Relaxed surfaces of Mo2P2O9 (Pnma)

Miller indices refer to the conventional cell with roughly a = 14.5 Å, b = 6.5 Å, c = 8.0 Å. A slab's termination, or an adsorbate's site, needn't be the most stable one. Unless it was free, the lattice is the bulk crystal's, which may come from another functional.

A (001) slab (8 Mo, 36 O and 8 P atoms, net moment 14 μB), relaxed in r2SCAN+U:
52
Lattice="6.4529 0 0 0 14.455 0 0 0 22.4876" pbc="T T F"
O 1.592 10.887 7.21
O 4.725 6.848 7.923
O 6.106 12.847 8.073
O 3.547 12.872 8.057
O 1.659 6.645 8.277
P 4.833 13.712 8.27
O 2.865 9.041 8.445
P 1.601 9.878 8.36
O 0.336 9.058 8.493
Mo 1.604 12.54 8.482
O 4.833 3.305 9.026
Mo 3.34 7.119 8.954
Mo 0.005 7.161 9.219
O 1.59 14.326 9.416
O 4.833 0.004 9.593
O 1.631 10.987 9.554
O 3.562 5.353 9.92
P 4.812 4.467 10.023
O 6.073 5.346 9.983
O 4.834 7.886 10.201
O 0.359 1.814 10.382
O 2.843 1.78 10.421
P 1.588 0.924 10.515
O 1.679 7.481 10.55
Mo 4.834 1.857 10.565
O 4.895 10.881 11.074
O 4.793 3.655 11.381
O 1.553 0.246 11.914
P 1.641 8.165 11.945
Mo 4.85 9.086 11.911
O 0.388 9.022 12.039
O 2.869 9.054 12.082
O 4.854 0.662 12.266
P 4.879 11.698 12.428
O 3.618 12.577 12.469
O 6.129 12.581 12.537
O 1.605 3.752 12.89
O 4.856 7.3 12.936
O 1.63 7.109 13.045
Mo 3.225 14.382 13.243
O 4.853 10.54 13.432
Mo 6.345 14.345 13.509
Mo 1.625 5.312 13.943
O 0.372 1.812 14.009
O 2.902 1.83 13.963
P 1.636 2.65 14.094
P 4.853 6.474 14.216
O 1.575 13.871 14.187
O 3.578 5.596 14.349
O 6.128 5.598 14.36
O 4.963 14.068 14.54
O 1.643 3.668 15.234

A (001) slab (8 Mo, 36 O and 8 P atoms, net moment 12 μB), relaxed in r2SCAN+U:
52
Lattice="6.4529 0 0 0 14.455 0 0 0 22.4876" pbc="T T F"
O 1.597 10.884 5.999
O 4.727 6.834 6.697
O 3.554 12.834 6.852
O 6.105 12.819 6.865
P 4.834 13.701 7.003
O 1.663 6.643 7.058
P 1.602 9.876 7.148
O 2.867 9.039 7.24
O 0.336 9.058 7.285
Mo 1.607 12.539 7.278
Mo 3.352 7.119 7.733
O 4.834 3.322 7.798
Mo 0.015 7.152 7.998
O 1.594 14.34 8.165
O 4.833 0.07 8.283
O 1.633 10.987 8.343
O 3.564 5.359 8.713
P 4.812 4.472 8.812
O 6.076 5.347 8.778
O 4.837 7.882 8.977
O 0.365 1.828 9.137
O 2.846 1.792 9.176
P 1.592 0.937 9.269
Mo 4.838 1.858 9.31
O 1.68 7.474 9.331
O 4.893 10.873 9.826
O 4.793 3.646 10.159
O 1.554 0.249 10.661
P 1.64 8.165 10.721
Mo 4.848 9.086 10.679
O 0.387 9.022 10.81
O 2.869 9.055 10.853
O 4.849 0.655 11.014
P 4.874 11.701 11.172
O 3.61 12.577 11.205
O 6.123 12.588 11.271
O 1.6 3.755 11.643
O 4.855 7.3 11.705
O 1.634 7.116 11.828
Mo 3.217 14.379 11.992
O 4.853 10.553 12.188
Mo 6.334 14.345 12.257
O 2.898 1.829 12.706
Mo 1.624 5.31 12.706
O 0.367 1.81 12.751
P 1.632 2.647 12.841
O 1.57 13.869 12.932
P 4.851 6.47 12.982
O 3.579 5.589 13.114
O 6.129 5.6 13.129
O 4.959 14.059 13.293
O 1.636 3.658 13.988

A (001) slab with OH added as an adsorbate (1 H, 8 Mo, 37 O and 8 P atoms, net moment 11 μB), relaxed in r2SCAN+U with the first 15 atoms held:
54
Lattice="6.4529 0 0 0 14.455 0 0 0 22.4876" pbc="T T F"
O 1.597 10.884 5.999
O 4.727 6.834 6.697
O 3.554 12.834 6.852
O 6.105 12.819 6.865
P 4.834 13.701 7.003
O 1.663 6.643 7.058
P 1.602 9.876 7.148
O 2.867 9.039 7.24
O 0.336 9.058 7.285
Mo 1.607 12.539 7.278
Mo 3.352 7.119 7.733
O 4.834 3.322 7.798
Mo 0.015 7.152 7.998
O 1.594 14.34 8.165
O 4.833 0.07 8.283
O 1.633 10.986 8.344
O 3.563 5.36 8.709
P 4.811 4.471 8.812
O 6.074 5.349 8.774
O 4.837 7.883 8.985
O 0.364 1.819 9.153
O 2.844 1.787 9.188
P 1.592 0.928 9.278
Mo 4.836 1.858 9.315
O 1.679 7.481 9.329
O 4.898 10.842 9.89
O 4.792 3.645 10.157
O 1.559 0.219 10.658
P 1.645 8.108 10.741
Mo 4.847 9.054 10.725
O 0.387 8.941 10.901
O 2.863 8.996 10.923
O 4.847 0.636 11.007
P 4.877 11.673 11.24
O 3.614 12.547 11.276
O 6.125 12.558 11.341
O 1.627 3.848 11.742
O 4.827 7.251 11.702
O 1.661 6.968 11.777
Mo 3.221 14.384 12.005
O 4.854 10.511 12.242
Mo 6.338 14.358 12.264
O 0.374 1.831 12.686
O 2.897 1.841 12.677
P 1.637 2.672 12.825
O 6.095 5.334 12.807
P 4.86 6.243 12.839
O 3.626 5.329 12.872
Mo 1.636 5.377 12.914
O 1.572 13.892 12.952
O 4.964 14.097 13.31
O 1.629 3.586 14.058
O 1.596 6.014 14.632
H 1.555 5.363 15.348

A (001) slab with OH added as an adsorbate (1 H, 8 Mo, 37 O and 8 P atoms, net moment 11 μB), relaxed in r2SCAN+U with the first 15 atoms held:
54
Lattice="6.4529 0 0 0 14.455 0 0 0 22.4876" pbc="T T F"
O 1.597 10.884 5.999
O 4.727 6.834 6.697
O 3.554 12.834 6.852
O 6.105 12.819 6.865
P 4.834 13.701 7.003
O 1.663 6.643 7.058
P 1.602 9.876 7.148
O 2.867 9.039 7.24
O 0.336 9.058 7.285
Mo 1.607 12.539 7.278
Mo 3.352 7.119 7.733
O 4.834 3.322 7.798
Mo 0.015 7.152 7.998
O 1.594 14.34 8.165
O 4.833 0.07 8.283
O 1.631 10.985 8.344
O 3.561 5.358 8.708
P 4.81 4.472 8.812
O 6.072 5.351 8.774
O 4.832 7.886 8.982
O 0.389 1.832 9.134
O 2.867 1.753 9.239
P 1.599 0.914 9.293
Mo 4.868 1.86 9.31
O 1.674 7.477 9.332
O 4.868 10.861 9.904
O 4.796 3.644 10.156
O 1.521 0.197 10.665
P 1.625 8.117 10.739
Mo 4.833 9.06 10.72
O 0.368 8.957 10.877
O 2.845 9.001 10.924
O 4.969 0.637 10.994
P 4.801 11.673 11.264
O 3.542 12.508 11.321
O 6.05 12.596 11.393
O 1.524 3.899 11.747
O 4.789 7.254 11.689
O 1.608 6.988 11.786
Mo 3.17 14.422 12.039
O 4.854 10.5 12.253
Mo 6.252 14.366 12.261
O 0.264 1.852 12.613
O 2.795 1.906 12.699
P 1.525 2.706 12.814
Mo 1.548 5.408 12.94
O 3.543 5.355 12.882
O 6.012 5.37 12.868
P 4.774 6.275 12.852
O 1.354 13.932 13.011
O 4.936 14.133 13.374
O 1.464 3.606 14.058
O 1.541 6.052 14.658
H 1.482 5.434 15.4

A (001) slab with OH added as an adsorbate (1 H, 8 Mo, 37 O and 8 P atoms, net moment 11 μB), relaxed in r2SCAN+U with the first 15 atoms held:
54
Lattice="6.4529 0 0 0 14.455 0 0 0 22.4876" pbc="T T F"
O 1.597 10.884 5.999
O 4.727 6.834 6.697
O 3.554 12.834 6.852
O 6.105 12.819 6.865
P 4.834 13.701 7.003
O 1.663 6.643 7.058
P 1.602 9.876 7.148
O 2.867 9.039 7.24
O 0.336 9.058 7.285
Mo 1.607 12.539 7.278
Mo 3.352 7.119 7.733
O 4.834 3.322 7.798
Mo 0.015 7.152 7.998
O 1.594 14.34 8.165
O 4.833 0.07 8.283
O 1.633 10.986 8.344
O 3.563 5.36 8.709
P 4.811 4.471 8.812
O 6.073 5.35 8.775
O 4.837 7.888 8.983
O 0.363 1.818 9.155
O 2.843 1.786 9.192
P 1.591 0.926 9.279
Mo 4.835 1.858 9.315
O 1.679 7.481 9.33
O 4.892 10.86 9.903
O 4.791 3.645 10.157
O 1.554 0.213 10.658
P 1.639 8.116 10.739
Mo 4.848 9.063 10.722
O 0.389 8.964 10.883
O 2.866 8.991 10.928
O 4.844 0.636 11.007
P 4.871 11.68 11.261
O 3.607 12.551 11.305
O 6.118 12.566 11.373
O 1.602 3.885 11.742
O 4.852 7.256 11.692
O 1.629 6.983 11.782
Mo 3.209 14.398 12.01
O 4.852 10.508 12.251
Mo 6.326 14.377 12.275
O 2.887 1.871 12.643
O 0.364 1.855 12.67
P 1.627 2.698 12.811
P 4.846 6.266 12.847
O 3.614 5.349 12.854
Mo 1.623 5.401 12.933
O 6.083 5.357 12.869
O 1.563 13.921 12.966
O 4.957 14.128 13.327
O 1.628 3.599 14.055
O 1.626 6.043 14.65
H 1.623 5.423 15.392

A (001) slab (8 Mo, 36 O and 8 P atoms, net moment 12 μB), relaxed in r2SCAN+U with the first 15 atoms held:
52
Lattice="6.4529 0 0 0 14.455 0 0 0 22.4876" pbc="T T F"
O 1.597 10.884 5.999
O 4.727 6.834 6.697
O 3.554 12.834 6.852
O 6.105 12.819 6.865
P 4.834 13.701 7.003
O 1.663 6.643 7.058
P 1.602 9.876 7.148
O 2.867 9.039 7.24
O 0.336 9.058 7.285
Mo 1.607 12.539 7.278
Mo 3.352 7.119 7.733
O 4.834 3.322 7.798
Mo 0.015 7.152 7.998
O 1.594 14.34 8.165
O 4.833 0.07 8.283
O 1.632 10.984 8.343
O 3.561 5.36 8.713
P 4.809 4.471 8.813
O 6.071 5.352 8.779
O 4.828 7.884 8.976
O 0.382 1.846 9.085
O 2.87 1.767 9.197
P 1.597 0.94 9.271
Mo 4.867 1.862 9.302
O 1.667 7.475 9.343
O 4.869 10.872 9.772
O 4.796 3.642 10.154
O 1.514 0.277 10.672
P 1.616 8.178 10.722
Mo 4.82 9.113 10.667
O 0.354 9.014 10.824
O 2.831 9.075 10.864
O 4.959 0.673 11.012
P 4.791 11.729 11.101
O 3.534 12.568 11.102
O 6.048 12.638 11.219
O 1.547 3.565 11.51
O 4.763 7.372 11.719
O 1.603 7.106 11.836
Mo 3.164 14.389 12.022
O 4.825 10.6 12.14
Mo 6.241 14.326 12.236
Mo 1.553 5.259 12.545
O 6.032 5.352 12.496
O 3.537 5.323 12.552
P 4.779 6.221 12.707
O 0.243 1.769 12.758
P 1.525 2.614 12.759
O 2.778 1.791 12.889
O 1.34 13.822 12.943
O 4.923 13.991 13.321
O 1.471 3.752 13.84

A (001) slab with O added as an adsorbate (8 Mo, 37 O and 8 P atoms, net moment 10 μB), relaxed in r2SCAN+U with the first 15 atoms held:
53
Lattice="6.4529 0 0 0 14.455 0 0 0 22.4876" pbc="T T F"
O 1.597 10.884 5.999
O 4.727 6.834 6.697
O 3.554 12.834 6.852
O 6.105 12.819 6.865
P 4.834 13.701 7.003
O 1.663 6.643 7.058
P 1.602 9.876 7.148
O 2.867 9.039 7.24
O 0.336 9.058 7.285
Mo 1.607 12.539 7.278
Mo 3.352 7.119 7.733
O 4.834 3.322 7.798
Mo 0.015 7.152 7.998
O 1.594 14.34 8.165
O 4.833 0.07 8.283
O 1.633 10.984 8.344
O 3.562 5.361 8.706
P 4.81 4.472 8.812
O 6.071 5.353 8.771
O 4.836 7.887 8.993
O 0.363 1.819 9.145
O 2.846 1.785 9.184
P 1.592 0.931 9.275
Mo 4.837 1.86 9.314
O 1.679 7.486 9.329
O 4.891 10.843 9.918
O 4.792 3.646 10.157
O 1.556 0.222 10.657
Mo 4.847 9.059 10.738
P 1.639 8.065 10.758
O 0.386 8.904 10.936
O 4.85 0.629 10.999
O 2.868 8.931 10.981
P 4.872 11.677 11.276
O 3.609 12.546 11.316
O 6.121 12.558 11.378
O 1.593 3.849 11.595
O 4.851 7.25 11.738
O 1.628 6.892 11.77
Mo 3.215 14.407 12.008
O 4.852 10.501 12.263
Mo 6.332 14.38 12.273
O 2.888 1.883 12.609
P 1.623 2.724 12.644
O 0.362 1.865 12.65
O 3.59 5.359 12.846
O 6.102 5.36 12.852
P 4.845 6.257 12.875
Mo 1.62 5.401 13.031
O 1.566 13.928 12.963
O 4.957 14.136 13.32
O 1.633 3.662 13.931
O 1.616 6.177 14.509

A (001) slab with O added as an adsorbate (8 Mo, 37 O and 8 P atoms, net moment 10 μB), relaxed in r2SCAN+U with the first 15 atoms held:
53
Lattice="6.4529 0 0 0 14.455 0 0 0 22.4876" pbc="T T F"
O 1.597 10.884 5.999
O 4.727 6.834 6.697
O 3.554 12.834 6.852
O 6.105 12.819 6.865
P 4.834 13.701 7.003
O 1.663 6.643 7.058
P 1.602 9.876 7.148
O 2.867 9.039 7.24
O 0.336 9.058 7.285
Mo 1.607 12.539 7.278
Mo 3.352 7.119 7.733
O 4.834 3.322 7.798
Mo 0.015 7.152 7.998
O 1.594 14.34 8.165
O 4.833 0.07 8.283
O 1.631 10.991 8.344
O 3.558 5.353 8.699
P 4.809 4.481 8.811
O 6.074 5.344 8.769
O 4.834 7.88 8.989
O 0.358 1.785 9.197
O 2.842 1.784 9.183
P 1.6 0.92 9.281
Mo 4.828 1.875 9.294
O 1.686 7.501 9.306
O 4.835 10.868 9.876
O 4.788 3.635 10.148
O 1.611 0.189 10.668
P 1.636 8.098 10.742
Mo 4.844 9.02 10.74
O 0.381 8.966 10.85
O 2.856 9.003 10.915
O 4.819 0.635 11.009
P 4.834 11.675 11.208
O 6.058 12.658 11.25
O 3.578 12.568 11.315
O 1.633 3.673 11.589
O 4.818 7.262 11.697
O 1.616 6.975 11.755
Mo 3.29 14.427 11.982
O 4.903 10.564 12.245
Mo 6.39 14.322 12.264
O 0.323 1.705 12.589
P 1.585 2.679 12.72
O 6.044 5.293 12.736
O 2.79 1.691 12.786
O 3.577 5.313 12.797
P 4.818 6.206 12.821
Mo 1.574 5.429 13.049
O 1.436 13.786 12.995
O 5.017 14.066 13.306
O 1.488 3.511 13.988
O 1.55 6.141 14.541

A (001) slab with O added as an adsorbate (8 Mo, 37 O and 8 P atoms, net moment 12 μB), relaxed in r2SCAN+U with the first 15 atoms held:
53
Lattice="6.4529 0 0 0 14.455 0 0 0 22.4876" pbc="T T F"
O 1.597 10.884 5.999
O 4.727 6.834 6.697
O 3.554 12.834 6.852
O 6.105 12.819 6.865
P 4.834 13.701 7.003
O 1.663 6.643 7.058
P 1.602 9.876 7.148
O 2.867 9.039 7.24
O 0.336 9.058 7.285
Mo 1.607 12.539 7.278
Mo 3.352 7.119 7.733
O 4.834 3.322 7.798
Mo 0.015 7.152 7.998
O 1.594 14.34 8.165
O 4.833 0.07 8.283
O 1.632 10.984 8.344
O 3.56 5.362 8.704
P 4.807 4.471 8.804
O 6.068 5.355 8.772
O 4.832 7.873 8.994
O 0.36 1.802 9.174
O 2.847 1.775 9.203
P 1.594 0.912 9.294
Mo 4.835 1.844 9.343
O 1.683 7.496 9.305
O 4.891 10.769 9.917
O 4.784 3.679 10.172
O 1.566 0.174 10.653
Mo 4.844 9.023 10.721
P 1.641 7.964 10.782
O 4.846 0.599 10.998
O 0.364 8.785 10.983
O 2.878 8.838 11.02
P 4.878 11.633 11.277
O 3.612 12.487 11.287
O 6.128 12.506 11.341
O 1.674 3.76 11.691
O 1.65 6.754 11.7
O 4.821 6.996 11.658
Mo 3.209 14.348 12.022
O 4.862 10.455 12.259
Mo 6.335 14.332 12.271
P 4.816 5.772 12.455
O 0.382 1.773 12.631
O 2.905 1.769 12.69
P 1.649 2.643 12.753
O 6.024 5.023 12.815
O 1.568 13.84 12.953
O 3.617 5.244 13.124
Mo 1.581 5.324 13.121
O 4.968 14.052 13.315
O 1.609 3.491 14.048
O 1.354 6.15 14.548

A (001) slab with O added as an adsorbate (8 Mo, 37 O and 8 P atoms, net moment 12 μB), relaxed in r2SCAN+U with the first 15 atoms held:
53
Lattice="6.4529 0 0 0 14.455 0 0 0 22.4876" pbc="T T F"
O 1.597 10.884 5.999
O 4.727 6.834 6.697
O 3.554 12.834 6.852
O 6.105 12.819 6.865
P 4.834 13.701 7.003
O 1.663 6.643 7.058
P 1.602 9.876 7.148
O 2.867 9.039 7.24
O 0.336 9.058 7.285
Mo 1.607 12.539 7.278
Mo 3.352 7.119 7.733
O 4.834 3.322 7.798
Mo 0.015 7.152 7.998
O 1.594 14.34 8.165
O 4.833 0.07 8.283
O 1.632 10.984 8.344
O 3.557 5.361 8.707
P 4.805 4.471 8.806
O 6.065 5.355 8.775
O 4.826 7.869 9.001
O 0.384 1.821 9.146
O 2.868 1.753 9.23
P 1.602 0.909 9.3
Mo 4.865 1.849 9.327
O 1.678 7.499 9.306
O 4.882 10.786 9.91
O 4.781 3.667 10.164
O 1.539 0.181 10.663
Mo 4.833 9.041 10.722
P 1.628 7.98 10.779
O 4.964 0.618 10.993
O 0.348 8.799 10.973
O 2.859 8.86 11.015
P 4.825 11.652 11.268
O 3.55 12.458 11.284
O 6.063 12.57 11.35
O 1.61 3.79 11.718
O 1.625 6.774 11.705
O 4.767 7.062 11.739
Mo 3.187 14.374 12.042
O 4.874 10.473 12.251
Mo 6.276 14.362 12.269
P 4.717 5.829 12.521
O 0.294 1.789 12.611
O 2.822 1.814 12.773
P 1.574 2.67 12.783
O 5.904 5.002 12.761
O 1.362 13.862 12.997
Mo 1.464 5.353 13.129
O 3.513 5.363 13.233
O 4.953 14.074 13.36
O 1.455 3.527 14.068
O 1.113 6.19 14.525

A (001) slab with O added as an adsorbate (8 Mo, 37 O and 8 P atoms, net moment 12 μB), relaxed in r2SCAN+U with the first 15 atoms held:
53
Lattice="6.4529 0 0 0 14.455 0 0 0 22.4876" pbc="T T F"
O 1.597 10.884 5.999
O 4.727 6.834 6.697
O 3.554 12.834 6.852
O 6.105 12.819 6.865
P 4.834 13.701 7.003
O 1.663 6.643 7.058
P 1.602 9.876 7.148
O 2.867 9.039 7.24
O 0.336 9.058 7.285
Mo 1.607 12.539 7.278
Mo 3.352 7.119 7.733
O 4.834 3.322 7.798
Mo 0.015 7.152 7.998
O 1.594 14.34 8.165
O 4.833 0.07 8.283
O 1.632 10.984 8.344
O 3.559 5.363 8.706
P 4.806 4.47 8.805
O 6.066 5.356 8.775
O 4.832 7.875 8.998
O 0.364 1.805 9.171
O 2.85 1.777 9.196
P 1.598 0.916 9.291
Mo 4.839 1.847 9.336
O 1.682 7.497 9.308
O 4.897 10.79 9.923
O 4.781 3.671 10.168
O 1.573 0.183 10.654
Mo 4.845 9.038 10.721
P 1.642 7.978 10.781
O 4.856 0.608 11
O 0.366 8.802 10.981
O 2.878 8.855 11.012
P 4.886 11.647 11.287
O 3.622 12.505 11.303
O 6.137 12.517 11.361
O 1.68 3.801 11.696
O 1.654 6.774 11.709
O 4.823 7.034 11.696
Mo 3.221 14.368 12.025
O 4.864 10.463 12.263
Mo 6.346 14.353 12.276
P 4.8 5.815 12.501
O 0.396 1.799 12.624
O 2.917 1.801 12.677
P 1.661 2.672 12.749
O 5.995 5.013 12.782
O 1.58 13.87 12.963
Mo 1.558 5.349 13.135
O 3.6 5.343 13.214
O 4.974 14.083 13.319
O 1.62 3.517 14.049
O 1.223 6.177 14.54

A (001) slab (8 Mo, 36 O and 8 P atoms, net moment 14 μB), relaxed in r2SCAN+U with the first 15 atoms held:
52
Lattice="6.4529 0 0 0 14.455 0 0 0 22.4876" pbc="T T F"
O 1.597 10.884 5.999
O 4.727 6.834 6.697
O 3.554 12.834 6.852
O 6.105 12.819 6.865
P 4.834 13.701 7.003
O 1.663 6.643 7.058
P 1.602 9.876 7.148
O 2.867 9.039 7.24
O 0.336 9.058 7.285
Mo 1.607 12.539 7.278
Mo 3.352 7.119 7.733
O 4.834 3.322 7.798
Mo 0.015 7.152 7.998
O 1.594 14.34 8.165
O 4.833 0.07 8.283
O 1.632 10.983 8.343
O 3.557 5.362 8.714
P 4.805 4.469 8.806
O 6.065 5.355 8.784
O 4.826 7.869 8.98
O 0.373 1.837 9.102
O 2.867 1.771 9.185
P 1.596 0.935 9.279
Mo 4.858 1.848 9.321
O 1.675 7.476 9.327
O 4.881 10.813 9.725
O 4.778 3.67 10.166
Mo 4.836 9.108 10.63
O 1.527 0.266 10.671
P 1.625 8.106 10.748
O 0.358 8.958 10.846
O 2.867 8.988 10.899
O 4.95 0.662 11.018
P 4.812 11.725 11.038
O 3.54 12.538 10.994
O 6.059 12.631 11.104
O 1.671 3.436 11.647
O 4.813 7.164 11.69
O 1.6 7.033 11.817
Mo 3.17 14.321 12.013
O 4.846 10.607 12.091
Mo 6.26 14.291 12.233
P 4.768 5.868 12.375
O 5.955 5.044 12.603
Mo 1.553 5.167 12.674
O 0.269 1.653 12.793
P 1.573 2.511 12.905
O 1.338 13.698 12.902
O 2.786 1.619 13.044
O 3.574 5.361 13.065
O 4.932 13.875 13.28
O 1.446 3.561 14.014

A (001) slab with O2H added as an adsorbate (1 H, 8 Mo, 38 O and 8 P atoms, net moment 11 μB), relaxed in r2SCAN+U with the first 15 atoms held:
55
Lattice="6.4529 0 0 0 14.455 0 0 0 22.4876" pbc="T T F"
O 1.597 10.884 5.999
O 4.727 6.834 6.697
O 3.554 12.834 6.852
O 6.105 12.819 6.865
P 4.834 13.701 7.003
O 1.663 6.643 7.058
P 1.602 9.876 7.148
O 2.867 9.039 7.24
O 0.336 9.058 7.285
Mo 1.607 12.539 7.278
Mo 3.352 7.119 7.733
O 4.834 3.322 7.798
Mo 0.015 7.152 7.998
O 1.594 14.34 8.165
O 4.833 0.07 8.283
O 1.633 10.985 8.344
O 3.562 5.361 8.706
P 4.809 4.472 8.812
O 6.071 5.353 8.772
O 4.838 7.888 8.989
O 0.364 1.818 9.15
O 2.846 1.782 9.191
P 1.591 0.928 9.278
Mo 4.838 1.86 9.315
O 1.677 7.485 9.331
O 4.904 10.855 9.916
O 4.789 3.645 10.156
O 1.554 0.217 10.658
P 1.646 8.094 10.748
Mo 4.847 9.063 10.733
O 0.386 8.915 10.932
O 2.862 8.981 10.942
O 4.854 0.632 11.003
P 4.877 11.679 11.276
O 3.615 12.551 11.317
O 6.126 12.559 11.392
O 1.566 3.848 11.611
O 4.821 7.271 11.721
O 1.673 6.933 11.776
Mo 3.221 14.409 12.007
O 4.851 10.503 12.263
Mo 6.339 14.381 12.279
O 2.889 1.885 12.605
O 0.367 1.86 12.678
P 1.624 2.725 12.677
O 6.099 5.414 12.847
O 3.598 5.421 12.921
P 4.853 6.321 12.907
Mo 1.625 5.389 12.957
O 1.573 13.928 12.968
O 4.959 14.145 13.324
O 1.642 3.671 13.94
O 1.42 6.163 14.671
O 2.504 6.029 15.58
H 2.022 5.83 16.398

A (001) slab with O2H added as an adsorbate (1 H, 8 Mo, 38 O and 8 P atoms, net moment 11 μB), relaxed in r2SCAN+U with the first 15 atoms held:
55
Lattice="6.4529 0 0 0 14.455 0 0 0 22.4876" pbc="T T F"
O 1.597 10.884 5.999
O 4.727 6.834 6.697
O 3.554 12.834 6.852
O 6.105 12.819 6.865
P 4.834 13.701 7.003
O 1.663 6.643 7.058
P 1.602 9.876 7.148
O 2.867 9.039 7.24
O 0.336 9.058 7.285
Mo 1.607 12.539 7.278
Mo 3.352 7.119 7.733
O 4.834 3.322 7.798
Mo 0.015 7.152 7.998
O 1.594 14.34 8.165
O 4.833 0.07 8.283
O 1.633 10.985 8.344
O 3.562 5.359 8.703
P 4.81 4.474 8.811
O 6.073 5.349 8.767
O 4.841 7.88 9.009
O 0.368 1.806 9.178
O 2.844 1.773 9.212
P 1.594 0.913 9.288
Mo 4.838 1.86 9.314
O 1.687 7.516 9.302
O 4.906 10.82 10.014
O 4.792 3.643 10.155
O 1.559 0.166 10.652
P 1.651 7.992 10.773
Mo 4.86 9.006 10.792
O 4.854 0.599 10.984
O 0.399 8.834 10.992
O 2.882 8.856 11.032
P 4.879 11.635 11.383
O 3.62 12.514 11.437
O 6.12 12.532 11.512
O 1.591 3.999 11.641
O 1.644 6.751 11.672
O 4.871 7.159 11.761
Mo 3.216 14.415 12.013
O 4.861 10.443 12.348
Mo 6.332 14.409 12.28
O 0.365 1.929 12.547
O 2.886 1.943 12.483
P 1.628 2.783 12.598
P 4.875 6.334 13.031
O 1.571 14.005 13
Mo 1.662 5.419 13.139
O 3.663 5.392 13.159
O 6.133 5.472 13.204
O 4.963 14.236 13.348
O 1.662 3.638 13.942
O 1.77 7.082 14.17
O 1.795 6.048 15.171
H 2.742 5.999 15.409

A (001) slab with O2H added as an adsorbate (1 H, 8 Mo, 38 O and 8 P atoms, net moment 13 μB), relaxed in r2SCAN+U with the first 15 atoms held:
55
Lattice="6.4529 0 0 0 14.455 0 0 0 22.4876" pbc="T T F"
O 1.597 10.884 5.999
O 4.727 6.834 6.697
O 3.554 12.834 6.852
O 6.105 12.819 6.865
P 4.834 13.701 7.003
O 1.663 6.643 7.058
P 1.602 9.876 7.148
O 2.867 9.039 7.24
O 0.336 9.058 7.285
Mo 1.607 12.539 7.278
Mo 3.352 7.119 7.733
O 4.834 3.322 7.798
Mo 0.015 7.152 7.998
O 1.594 14.34 8.165
O 4.833 0.07 8.283
O 1.631 10.985 8.345
O 3.561 5.359 8.704
P 4.809 4.473 8.808
O 6.07 5.353 8.77
O 4.837 7.875 9.008
O 0.374 1.823 9.141
P 1.582 0.902 9.303
O 2.854 1.737 9.259
Mo 4.852 1.855 9.318
O 1.684 7.516 9.298
O 4.863 10.794 9.997
O 4.796 3.656 10.161
O 1.486 0.156 10.657
P 1.649 7.942 10.79
Mo 4.853 9.014 10.757
O 4.938 0.6 10.981
O 0.369 8.765 11.008
O 2.883 8.821 11.04
P 4.795 11.625 11.374
O 3.524 12.437 11.433
O 6.027 12.559 11.471
O 1.346 3.958 11.738
O 1.655 6.707 11.663
O 4.78 6.993 11.73
Mo 3.13 14.413 12.037
O 4.87 10.426 12.328
Mo 6.216 14.385 12.283
O 2.723 1.932 12.517
O 0.201 1.853 12.6
P 1.463 2.75 12.707
P 4.888 5.914 12.714
O 3.766 5.008 13.042
O 1.321 13.955 13.03
Mo 1.706 5.383 13.201
O 4.893 14.164 13.39
O 6.108 5.684 13.509
O 1.502 3.53 14.054
O 2.342 6.996 14.248
O 2.03 5.964 15.212
H 2.898 5.628 15.501

A (001) slab with O2H added as an adsorbate (1 H, 8 Mo, 38 O and 8 P atoms, net moment 13 μB), relaxed in r2SCAN+U with the first 15 atoms held:
55
Lattice="6.4529 0 0 0 14.455 0 0 0 22.4876" pbc="T T F"
O 1.597 10.884 5.999
O 4.727 6.834 6.697
O 3.554 12.834 6.852
O 6.105 12.819 6.865
P 4.834 13.701 7.003
O 1.663 6.643 7.058
P 1.602 9.876 7.148
O 2.867 9.039 7.24
O 0.336 9.058 7.285
Mo 1.607 12.539 7.278
Mo 3.352 7.119 7.733
O 4.834 3.322 7.798
Mo 0.015 7.152 7.998
O 1.594 14.34 8.165
O 4.833 0.07 8.283
O 1.632 10.986 8.345
O 3.563 5.36 8.705
P 4.811 4.472 8.808
O 6.073 5.352 8.771
O 4.84 7.872 9.011
O 0.355 1.811 9.163
O 2.836 1.769 9.218
P 1.579 0.913 9.291
Mo 4.827 1.851 9.326
O 1.688 7.522 9.292
O 4.893 10.781 9.988
O 4.796 3.657 10.163
O 1.524 0.17 10.652
P 1.663 7.934 10.789
Mo 4.864 9.009 10.762
O 4.832 0.595 10.991
O 0.385 8.755 11.021
O 2.898 8.812 11.042
P 4.863 11.626 11.357
O 3.601 12.491 11.386
O 6.107 12.511 11.449
O 1.686 6.687 11.644
O 1.463 3.922 11.741
O 4.828 6.997 11.748
Mo 3.18 14.392 12.008
O 4.854 10.433 12.322
Mo 6.303 14.373 12.289
O 2.83 1.876 12.504
O 0.32 1.844 12.662
P 1.575 2.725 12.722
P 4.971 5.9 12.706
O 3.861 4.979 13.035
O 1.546 13.93 12.98
Mo 1.806 5.367 13.185
O 4.924 14.146 13.336
O 6.204 5.659 13.478
O 1.672 3.518 14.058
O 2.451 6.988 14.212
O 2.11 5.978 15.189
H 2.967 5.634 15.499
